Relaxed crystal structures

Cu2Sn (P4/nmm), relaxed in r2SCAN:
{"group": "P4/nmm", "origin": 2, "cell": {"a": 3.9, "c": 6.191}, "sites": [["Cu", "2a", 0.75, 0.25, 0], ["Cu", "2c", 0.25, 0.25, 0.2618], ["Sn", "2c", 0.25, 0.25, 0.6889]]}

Cu2HfGe (P63/mmc), relaxed in r2SCAN:
{"group": "P6_3/mmc", "cell": {"a": 4.081, "c": 8.249}, "sites": [["Cu", "4f", "1/3", "2/3", 0.5945], ["Hf", "2c", "1/3", "2/3", 0.25], ["Ge", "2a", 0, 0, 0]]}

Cu2ZrSn (P63/mmc), relaxed in PBEsol:
{"group": "P6_3/mmc", "cell": {"a": 4.279, "c": 8.307}, "sites": [["Cu", "4f", "1/3", "2/3", 0.6019], ["Zr", "2c", "1/3", "2/3", 0.25], ["Sn", "2a", 0, 0, 0]]}
